Relaxed structures from a DFT study of these cases:
- rutile TiO2 with 4 Ga for Ti and 4 Sb for Ti in 8 formula units; lowest arrangement found, stress-free
- anatase TiO2 with 4 Ga for Ti and 4 Sb for Ti in 8 formula units; lowest arrangement found, stress-free
- α-PbO2-type TiO2 with 4 Ga for Ti and 4 Sb for Ti in 8 formula units; lowest arrangement found, stress-free

They can include metastable forms, forms that only their symmetry keeps from distorting, and reference structures, such as a clean host or a free molecule. Many lattices were held, and may come from another functional. Learned potentials proposed many of the starting structures, and made any amorphous part.

A crystal, started in the rutile structure (GaSbO4), loosely relaxed in PBEsol with the lattice free:
{"group": "Cmmm", "cell": {"a": 6.398, "b": 6.644, "c": 3.079}, "sites": [["Ga", "2a", 0, 0, 0], ["O", "4h", 0.1924, 0, 0.5], ["O", "4i", 0, 0.3049, 0], ["Sb", "2c", 0, 0.5, 0.5]]}

A crystal, started in the rutile structure (GaSbO4), relaxed in PBEsol with the lattice free:
{"group": "P-42_1m", "cell": {"a": 4.623, "c": 6.123}, "sites": [["Ga", "2c", 0, 0.5, 0.6188], ["O", "4e", 0.192, 0.692, 0.8768], ["O", "4e", 0.1968, 0.6968, 0.3746], ["Sb", "2c", 0, 0.5, 0.1331]]}

A crystal, started in the rutile structure (GaSbO4), relaxed in r2SCAN+rVV10 with the lattice free:
{"group": "P-42_1m", "cell": {"a": 4.597, "c": 6.099}, "sites": [["Ga", "2c", 0, 0.5, 0.619], ["O", "4e", 0.1928, 0.6928, 0.8777], ["O", "4e", 0.1972, 0.6972, 0.3738], ["Sb", "2c", 0, 0.5, 0.133]]}

A crystal, started in the rutile structure (GaSbO4), relaxed in LDA with the lattice free:
{"group": "P-42_1m", "cell": {"a": 4.576, "c": 6.082}, "sites": [["Ga", "2c", 0, 0.5, 0.6189], ["O", "4e", 0.192, 0.692, 0.8766], ["O", "4e", 0.1975, 0.6975, 0.3751], ["Sb", "2c", 0, 0.5, 0.1336]]}

A crystal, started in the columbite structure (GaSbO4), loosely relaxed in PBEsol with the lattice free:
{"group": "P2_12_12", "cell": {"a": 4.566, "b": 5.018, "c": 5.609}, "sites": [["Ga", "2b", 0, 0.5, 0.07], ["O", "4c", 0.2275, 0.8218, 0.14], ["O", "4c", 0.2385, 0.332, 0.3605], ["Sb", "2a", 0, 0, 0.3977]]}

A crystal, started in the columbite structure (GaSbO4), loosely relaxed in PBEsol with the lattice free:
{"group": "P2_1/c", "cell": {"a": 7.236, "b": 5.028, "c": 7.211, "beta": 101.76}, "sites": [["Ga", "4e", 0.342, 0.744, 0.6696], ["O", "4e", 0.076, 0.5739, 0.6877], ["O", "4e", 0.1876, 0.072, 0.5769], ["O", "4e", 0.311, 0.5864, 0.4191], ["O", "4e", 0.4185, 0.081, 0.309], ["Sb", "4e", 0.1775, 0.2432, 0.8312]]}

A crystal, started in the columbite structure (GaSbO4), loosely relaxed in PBEsol with the lattice free:
{"group": "C2", "cell": {"a": 9.125, "b": 11.213, "c": 5.021, "beta": 90.03}, "sites": [["Ga", "2a", 0, 0.9155, 0], ["Ga", "2b", 0, 0.5883, 0.5], ["Ga", "4c", 0.2445, 0.6622, 0.9946], ["O", "4c", 0.1142, 0.5537, 0.1773], ["O", "4c", 0.1149, 0.0533, 0.1732], ["O", "4c", 0.1172, 0.9436, 0.6723], ["O", "4c", 0.1184, 0.4435, 0.6681], ["O", "4c", 0.1309, 0.3044, 0.1753], ["O", "4c", 0.1332, 0.1935, 0.6792], ["O", "4c", 0.1346, 0.8028, 0.1642], ["O", "4c", 0.1363, 0.694, 0.6708], ["Sb", "2a", 0, 0.4246, 0], ["Sb", "2b", 0, 0.0783, 0.5], ["Sb", "4c", 0.2455, 0.8254, 0.4941]]}

A crystal, started in the columbite structure (GaSbO4), loosely relaxed in PBEsol with the lattice free:
{"group": "Pnc2", "cell": {"a": 5.012, "b": 4.57, "c": 5.608}, "sites": [["Ga", "2b", 0.5, 0, 0.1687], ["O", "4c", 0.1739, 0.2331, 0.1114], ["O", "4c", 0.3266, 0.7309, 0.3931], ["Sb", "2a", 0, 0, 0.8425]]}

A crystal, started in the columbite structure (GaSbO4), relaxed in PBEsol with the lattice free:
{"group": "P2/c", "cell": {"a": 4.56, "b": 5.574, "c": 5.041, "beta": 90.67}, "sites": [["Ga", "2f", 0.5, 0.3451, 0.75], ["O", "4g", 0.2328, 0.1092, 0.9207], ["O", "4g", 0.2701, 0.3925, 0.4232], ["Sb", "2e", 0, 0.1701, 0.25]]}

A crystal, started in the columbite structure (GaSbO4), loosely relaxed in r2SCAN+rVV10 with the lattice free:
{"group": "P2/c", "cell": {"a": 4.537, "b": 5.551, "c": 5.021, "beta": 90.58}, "sites": [["Ga", "2f", 0.5, 0.3457, 0.75], ["O", "4g", 0.2322, 0.1098, 0.9202], ["O", "4g", 0.2699, 0.391, 0.4223], ["Sb", "2e", 0, 0.1694, 0.25]]}

A crystal, started in the columbite structure (GaSbO4), loosely relaxed in LDA with the lattice free:
{"group": "P2/c", "cell": {"a": 4.518, "b": 5.52, "c": 5.0, "beta": 90.44}, "sites": [["Ga", "2f", 0.5, 0.3445, 0.75], ["O", "4g", 0.2333, 0.109, 0.9197], ["O", "4g", 0.2704, 0.3932, 0.4238], ["Sb", "2e", 0, 0.1712, 0.25]]}
